Relaxed structures: P-6m2 NbN(10-10) on Pmmn Cu3Ge(021)

10 cells of NbN(10-10) on 2 of Cu3Ge(021), with [1-213] along [100]; the film is strained by +2.6% and −0.1% in the plane and −0.5% along its normal. The learned potential PET-MAD placed the film on the substrate, for up to three pairs of terminations. DFT then relaxed up to 6 Å on each side of the interface, with the rest of the substrate held and the rest of the film rigid, and the same atoms of each slab alone.

The interface (72 Cu, 24 Ge, 50 N and 50 Nb atoms), relaxed in r2SCAN+rVV10:
196
Lattice="4.1576 0 0 0 20.8737 0 0 0 38.4" pbc="T T F"
Ge 4.155 8.484 6.916
Ge 4.155 18.921 6.916
Cu 4.157 0.625 7.107
Cu 4.154 3.248 7.097
Cu 4.156 5.918 7.07
Cu 4.157 11.062 7.107
Cu 4.154 13.685 7.097
Cu 4.156 16.354 7.07
Ge 2.078 1.909 7.458
Ge 2.078 12.346 7.458
Cu 2.077 4.596 7.623
Cu 2.077 7.22 7.611
Cu 2.079 9.759 7.62
Cu 2.077 15.033 7.623
Cu 2.077 17.657 7.611
Cu 2.079 20.196 7.62
Ge 0 4.612 9.167
Cu 0 7.214 9.234
Cu 0 9.744 9.216
Ge 0 15.049 9.167
Cu 0 17.651 9.234
Cu 0 20.181 9.216
Cu 4.156 1.937 9.251
Cu 4.156 12.374 9.251
Cu 2.076 3.246 9.837
Cu 2.076 13.683 9.837
Cu 2.076 0.682 9.853
Cu 2.079 5.878 9.885
Ge 2.08 8.461 9.91
Cu 2.076 11.119 9.853
Cu 2.079 16.314 9.885
Ge 2.08 18.898 9.91
Ge 0 0.668 11.4
Cu 4.157 3.264 11.417
Cu 0 5.862 11.406
Cu 0 8.475 11.446
Ge 0 11.105 11.4
Cu 4.157 13.701 11.417
Cu 0 16.299 11.406
Cu 0 18.912 11.446
Cu 2.079 1.967 12.103
Ge 2.079 4.539 12.132
Cu 2.079 7.192 12.114
Cu 2.079 9.794 12.111
Cu 2.079 12.403 12.103
Ge 2.079 14.976 12.132
Cu 2.079 17.628 12.114
Cu 2.079 20.231 12.111
Cu 0 1.948 13.627
Cu 0 4.551 13.624
Ge 0 7.203 13.606
Cu 0 9.776 13.635
Cu 0 12.385 13.627
Cu 0 14.988 13.624
Ge 0 17.64 13.606
Cu 0 20.213 13.635
Cu 2.079 3.322 14.336
Cu 2.079 8.497 14.323
Cu 2.079 18.907 14.306
Ge 2.079 0.622 14.358
Cu 2.079 5.898 14.442
Ge 2.074 11.047 14.399
Cu 2.079 13.71 14.363
Cu 2.079 16.324 14.431
Cu 0.002 0.65 15.849
Cu 4.157 8.461 15.79
Cu 4.15 10.986 15.813
Ge 0.001 3.296 15.865
Ge 0 13.709 15.884
Cu 0 18.874 15.879
Cu 4.155 5.79 16.032
Cu 0.003 16.358 15.966
Cu 2.084 1.998 16.478
Cu 2.078 20.158 16.512
Cu 2.076 4.527 16.65
Ge 2.078 7.224 16.608
Cu 2.071 12.262 16.582
Cu 2.081 15.027 16.602
Cu 2.074 9.756 16.723
Ge 2.083 17.579 16.92
Cu 4.157 7.292 18.033
Cu 4.149 12.174 18.017
Ge 4.152 20.305 18.003
Cu 4.154 14.972 18.101
Cu 2.069 0.722 18.51
Ge 2.069 13.587 18.648
Cu 2.078 5.911 18.667
Cu 4.156 4.67 18.835
Cu 4.149 17.626 18.825
Cu 4.147 1.896 18.928
Ge 2.072 3.248 18.915
Cu 2.076 8.346 18.931
Ge 4.157 9.703 18.886
Cu 2.077 11.069 18.937
Cu 2.077 19.148 18.936
Cu 2.072 16.169 18.955
N 0 5.312 20.803
N 2.079 7.449 20.793
N 4.155 17.847 20.836
N 2.074 19.909 20.814
N 0.004 1.178 20.863
N 2.079 3.243 20.887
N 0.004 9.536 20.881
N 2.079 11.569 20.885
N 0.002 13.676 20.907
N 2.083 15.796 20.869
Nb 2.078 1.131 21.49
Nb 0.001 3.236 21.522
Nb 2.082 5.347 21.484
Nb 0 7.423 21.461
Nb 2.079 9.531 21.531
Nb 0 11.644 21.514
Nb 2.079 13.689 21.482
Nb 0.002 15.75 21.477
Nb 2.082 17.84 21.5
Nb 0.001 19.921 21.472
N 1.045 0.105 23.192
N 3.12 2.201 23.214
N 1.039 4.292 23.206
N 3.121 6.382 23.179
N 1.039 8.461 23.201
N 3.119 10.555 23.228
N 1.037 12.636 23.227
N 3.123 14.739 23.217
N 1.04 16.813 23.21
N 3.122 18.899 23.197
Nb 3.12 0.109 24.045
Nb 1.04 6.38 24.041
Nb 3.123 8.462 24.05
Nb 1.04 18.899 24.047
Nb 1.041 2.199 24.055
Nb 3.118 4.292 24.052
Nb 1.04 10.556 24.063
Nb 3.12 12.644 24.062
Nb 1.04 14.73 24.056
Nb 3.121 16.811 24.052
N 0.002 1.159 25.749
N 2.081 3.246 25.749
N 0.002 5.333 25.749
N 2.081 7.421 25.749
N 0.002 9.508 25.749
N 2.081 11.595 25.749
N 0.002 13.683 25.749
N 2.081 15.77 25.749
N 0.002 17.858 25.749
N 2.081 19.945 25.749
Nb 2.079 1.159 26.595
Nb 0 3.247 26.595
Nb 2.079 5.334 26.595
Nb 0 7.422 26.595
Nb 2.079 9.509 26.595
Nb 0 11.596 26.595
Nb 2.079 13.684 26.595
Nb 0 15.771 26.595
Nb 2.079 17.858 26.595
Nb 0 19.946 26.595
N 1.038 0.117 28.284
N 3.117 2.204 28.284
N 1.038 4.292 28.284
N 3.117 6.379 28.284
N 1.038 8.467 28.284
N 3.117 10.554 28.284
N 1.038 12.641 28.284
N 3.117 14.729 28.284
N 1.038 16.816 28.284
N 3.117 18.904 28.284
Nb 3.117 0.117 29.142
Nb 1.038 2.204 29.142
Nb 3.117 4.292 29.142
Nb 1.038 6.379 29.142
Nb 3.117 8.467 29.142
Nb 1.038 10.554 29.142
Nb 3.117 12.641 29.142
Nb 1.038 14.729 29.142
Nb 3.117 16.816 29.142
Nb 1.038 18.903 29.142
N 0 1.161 30.828
N 2.079 3.249 30.828
N 0 5.336 30.828
N 2.079 7.423 30.828
N 0 9.511 30.828
N 2.079 11.598 30.828
N 0 13.685 30.828
N 2.079 15.773 30.828
N 0 17.86 30.828
N 2.079 19.948 30.828
Nb 2.081 1.165 31.637
Nb 0.002 3.253 31.637
Nb 2.081 5.34 31.637
Nb 0.002 7.427 31.637
Nb 2.081 9.515 31.637
Nb 0.002 11.602 31.637
Nb 2.081 13.69 31.637
Nb 0.002 15.777 31.637
Nb 2.081 17.864 31.637
Nb 0.002 19.952 31.637

The strained slab of P-6m2 NbN(10-10) alone (50 N and 50 Nb atoms), relaxed in r2SCAN+rVV10:
100
Lattice="4.1576 0 0 0 20.8737 0 0 0 24" pbc="T T F"
N 4.155 1.167 6.639
N 2.077 3.254 6.639
N 4.155 5.341 6.639
N 2.077 7.429 6.639
N 4.155 9.516 6.639
N 2.077 11.603 6.639
N 4.155 13.691 6.639
N 2.077 15.778 6.639
N 4.155 17.865 6.639
N 2.077 19.953 6.639
Nb 2.076 1.167 7.211
Nb 4.155 3.254 7.211
Nb 2.076 5.341 7.211
Nb 4.155 7.429 7.211
Nb 2.076 9.516 7.211
Nb 4.155 11.603 7.211
Nb 2.076 13.691 7.211
Nb 4.155 15.778 7.211
Nb 2.076 17.866 7.211
Nb 4.155 19.953 7.211
N 1.037 0.123 8.981
N 3.116 2.21 8.981
N 1.037 4.297 8.981
N 3.116 6.385 8.981
N 1.037 8.472 8.981
N 3.116 10.559 8.981
N 1.037 12.647 8.981
N 3.116 14.734 8.981
N 1.037 16.822 8.981
N 3.116 18.909 8.981
Nb 3.116 0.122 9.81
Nb 1.037 2.21 9.81
Nb 3.116 4.297 9.81
Nb 1.037 6.385 9.81
Nb 3.116 8.472 9.81
Nb 1.037 10.559 9.81
Nb 3.116 12.647 9.81
Nb 1.037 14.734 9.81
Nb 3.116 16.822 9.81
Nb 1.037 18.909 9.81
N 4.156 1.166 11.514
N 2.077 3.253 11.514
N 4.156 5.341 11.514
N 2.077 7.428 11.514
N 4.156 9.516 11.514
N 2.077 11.603 11.514
N 4.156 13.69 11.514
N 2.077 15.778 11.514
N 4.156 17.865 11.514
N 2.077 19.952 11.514
Nb 2.074 1.167 12.36
Nb 4.153 3.254 12.36
Nb 2.074 5.342 12.36
Nb 4.153 7.429 12.36
Nb 2.074 9.516 12.36
Nb 4.153 11.604 12.36
Nb 2.074 13.691 12.36
Nb 4.153 15.778 12.36
Nb 2.074 17.866 12.36
Nb 4.153 19.953 12.36
N 1.034 0.124 14.048
N 3.113 2.212 14.048
N 1.034 4.299 14.048
N 3.113 6.387 14.048
N 1.034 8.474 14.048
N 3.113 10.561 14.048
N 1.034 12.649 14.048
N 3.113 14.736 14.048
N 1.034 16.823 14.048
N 3.113 18.911 14.048
Nb 3.113 0.124 14.907
Nb 1.034 2.212 14.907
Nb 3.113 4.299 14.907
Nb 1.034 6.387 14.907
Nb 3.113 8.474 14.907
Nb 1.034 10.561 14.907
Nb 3.113 12.649 14.907
Nb 1.034 14.736 14.907
Nb 3.113 16.823 14.907
Nb 1.034 18.911 14.907
N 4.153 1.169 16.593
N 2.074 3.256 16.593
N 4.153 5.343 16.593
N 2.074 7.431 16.593
N 4.153 9.518 16.593
N 2.074 11.605 16.593
N 4.153 13.693 16.593
N 2.074 15.78 16.593
N 4.153 17.868 16.593
N 2.074 19.955 16.593
Nb 2.077 1.173 17.402
Nb 4.155 3.26 17.402
Nb 2.077 5.347 17.402
Nb 4.155 7.435 17.402
Nb 2.077 9.522 17.402
Nb 4.155 11.61 17.402
Nb 2.077 13.697 17.402
Nb 4.155 15.784 17.402
Nb 2.077 17.872 17.402
Nb 4.155 19.959 17.402
